Relaxed crystal structures

GeAs4Te8 (F-43m), relaxed in r2SCAN+rVV10:
{"group": "F-43m", "cell": {"a": 11.764}, "sites": [["Ge", "4a", 0, 0, 0], ["As", "16e", 0.3865, 0.3865, 0.3865], ["Te", "16e", 0.127, 0.127, 0.127], ["Te", "16e", 0.6211, 0.6211, 0.6211]]}

GeP4Se8 (F-43m), relaxed in r2SCAN+rVV10:
{"group": "F-43m", "cell": {"a": 10.712}, "sites": [["Ge", "4a", 0, 0, 0], ["P", "16e", 0.3877, 0.3877, 0.3877], ["Se", "16e", 0.1269, 0.1269, 0.1269], ["Se", "16e", 0.6167, 0.6167, 0.6167]]}

GeAs4S8 (F-43m), relaxed in r2SCAN+rVV10:
{"group": "F-43m", "cell": {"a": 10.504}, "sites": [["Ge", "4a", 0, 0, 0], ["As", "16e", 0.3854, 0.3854, 0.3854], ["S", "16e", 0.1218, 0.1218, 0.1218], ["S", "16e", 0.6163, 0.6163, 0.6163]]}

GeSb4Se8 (F-43m), relaxed in r2SCAN+rVV10:
{"group": "F-43m", "cell": {"a": 11.504}, "sites": [["Ge", "4a", 0, 0, 0], ["Sb", "16e", 0.3821, 0.3821, 0.3821], ["Se", "16e", 0.1186, 0.1186, 0.1186], ["Se", "16e", 0.6203, 0.6203, 0.6203]]}

GeSb4S8 (F-43m), relaxed in r2SCAN+rVV10:
{"group": "F-43m", "cell": {"a": 11.059}, "sites": [["Ge", "4a", 0, 0, 0], ["Sb", "16e", 0.3813, 0.3813, 0.3813], ["S", "16e", 0.1157, 0.1157, 0.1157], ["S", "16e", 0.6168, 0.6168, 0.6168]]}
